Relaxed structures: Fm-3m LiCl(100) on F-43m BeS(100)

2 cells of LiCl(100) on 2 of BeS(100), with [010] along [001]; the film is strained by −4.3% and −4.3% in the plane and +3.3% along its normal. The learned potential PET-MAD placed the film on the substrate, for up to three pairs of terminations. DFT then relaxed up to 6 Å on each side of the interface, with the rest of the substrate held and the rest of the film rigid, and the same atoms of each slab alone.

The interface (16 Be, 16 Cl, 16 Li and 16 S atoms), relaxed in r2SCAN+rVV10:
64
Lattice="3.4399 3.4399 0 -3.4399 3.4399 0 0 0 51.84" pbc="T T F"
Be 0 0.002 6.809
S -0.003 1.859 6.974
S 0 5.022 6.975
Be 1.719 1.719 8.226
Be 1.721 5.157 8.227
S -1.726 3.438 9.451
S 1.725 3.439 9.451
Be 0 0 10.669
Be 0 3.44 10.66
S 0 1.72 11.864
S 0 5.16 11.864
Be -1.72 1.72 13.08
Be 1.72 1.72 13.08
S -1.72 3.44 14.296
S 1.72 3.44 14.296
Be 0 0 15.513
Be 0 3.44 15.513
S 0 1.72 16.729
S 0 5.16 16.729
Be -1.72 1.72 17.945
Be 1.72 1.72 17.945
S -1.72 3.44 19.161
S 1.72 3.44 19.161
Be 0 0.006 20.372
Be 0 3.432 20.374
S 0.002 1.717 21.593
S 0.002 5.161 21.567
Be -1.685 5.153 22.801
Be 1.689 5.153 22.801
S -1.79 3.447 24.026
S 1.794 3.447 24.026
Be 0.002 3.079 24.669
Cl 0.002 2.051 26.522
Li -1.867 3.671 26.573
Li 1.871 3.671 26.574
Cl 0.002 5.33 26.802
Cl -1.737 3.682 29.325
Cl 1.739 3.682 29.325
Li 0.001 5.377 29.256
Li 0.001 1.983 29.518
Cl 0.001 1.963 31.971
Li -1.719 3.683 31.971
Li 1.721 3.683 31.971
Cl 0.001 5.403 31.971
Li 0.001 1.963 34.596
Cl -1.719 3.683 34.596
Cl 1.721 3.683 34.596
Li 0.001 5.403 34.596
Cl 0.001 1.963 37.22
Li -1.719 3.683 37.22
Li 1.721 3.683 37.22
Cl 0.001 5.403 37.22
Li 0.001 1.963 39.845
Cl -1.719 3.683 39.845
Cl 1.721 3.683 39.845
Li 0.001 5.403 39.845
Cl 0.001 1.962 42.434
Cl 0.001 5.401 42.434
Li -1.72 3.684 42.517
Li 1.72 3.684 42.517
Li 0.002 1.962 44.894
Li 0.002 5.402 44.894
Cl -1.717 3.679 45.101
Cl 1.723 3.679 45.101

The strained slab of Fm-3m LiCl(100) alone (16 Cl and 16 Li atoms), relaxed in r2SCAN+rVV10:
32
Lattice="3.4399 3.4399 0 -3.4399 3.4399 0 0 0 32" pbc="T T F"
Cl 0 1.961 6.807
Cl 0 5.401 6.807
Li -1.721 3.684 7.014
Li 1.719 3.684 7.014
Li -0.001 1.966 9.392
Li -0.001 5.405 9.392
Cl -1.72 3.683 9.474
Cl 1.72 3.683 9.474
Cl -0.001 1.965 12.063
Li -1.721 3.685 12.063
Li 1.719 3.685 12.063
Cl -0.001 5.405 12.063
Li -0.001 1.965 14.687
Cl -1.721 3.685 14.687
Cl 1.719 3.685 14.687
Li -0.001 5.405 14.687
Cl -0.001 1.965 17.312
Li -1.721 3.685 17.312
Li 1.719 3.685 17.312
Cl -0.001 5.405 17.312
Li -0.001 1.965 19.936
Cl -1.721 3.685 19.936
Cl 1.719 3.685 19.936
Li -0.001 5.405 19.936
Cl -0.001 1.964 22.525
Cl -0.001 5.403 22.525
Li -1.721 3.686 22.609
Li 1.719 3.686 22.609
Li 0 1.964 24.985
Li 0 5.404 24.985
Cl -1.719 3.681 25.193
Cl 1.721 3.681 25.193

The interface (16 Be, 16 Cl, 16 Li and 16 S atoms), relaxed in r2SCAN+rVV10:
64
Lattice="3.4399 3.4399 0 -3.4399 3.4399 0 0 0 56" pbc="T T F"
S -0.003 5.164 7.607
Be -1.294 5.158 9.031
Be 1.286 5.158 9.032
S -1.725 3.438 10.124
S 1.719 3.438 10.123
Be -0.002 3.416 11.346
Be -0.003 0.022 11.35
S 0 5.157 12.543
S 0 1.721 12.566
Be -1.72 1.72 13.763
Be 1.72 1.72 13.763
S -1.72 3.44 14.979
S 1.72 3.44 14.979
Be 0 0 16.195
Be 0 3.44 16.195
S 0 1.72 17.411
S 0 5.16 17.411
Be -1.72 1.72 18.628
Be 1.72 1.72 18.628
S -1.72 3.44 19.844
S 1.72 3.44 19.844
Be 0 0 21.06
Be 0 3.44 21.06
S 0 1.72 22.276
S -0.001 5.16 22.259
Be -1.699 5.162 23.478
Be 1.698 5.162 23.477
S -1.722 3.442 24.701
S 1.718 3.442 24.701
Be -0.002 0.407 25.818
Be -0.002 3.039 25.818
S -0.001 1.723 27.207
Cl -1.746 3.44 30.047
Cl 1.693 3.441 30.047
Li -0.026 1.72 30.176
Li -0.027 5.16 30.281
Cl -0.027 1.72 32.699
Li -1.747 3.44 32.654
Li 1.693 3.441 32.655
Cl -0.027 5.16 32.718
Li -0.027 1.721 35.324
Cl -1.747 3.441 35.324
Cl 1.693 3.441 35.324
Li -0.027 5.16 35.324
Cl -0.027 1.721 37.949
Li -1.747 3.441 37.949
Li 1.693 3.441 37.949
Cl -0.027 5.16 37.949
Li -0.027 1.721 40.573
Cl -1.747 3.441 40.573
Cl 1.693 3.441 40.573
Li -0.027 5.16 40.573
Cl -0.027 1.721 43.198
Li -1.747 3.441 43.198
Li 1.693 3.441 43.198
Cl -0.027 5.16 43.198
Cl -1.747 3.439 45.787
Cl 1.693 3.439 45.787
Li -0.028 1.722 45.871
Li -0.028 5.161 45.871
Li -1.746 3.44 48.247
Li 1.694 3.44 48.247
Cl -0.025 1.717 48.454
Cl -0.025 5.157 48.454
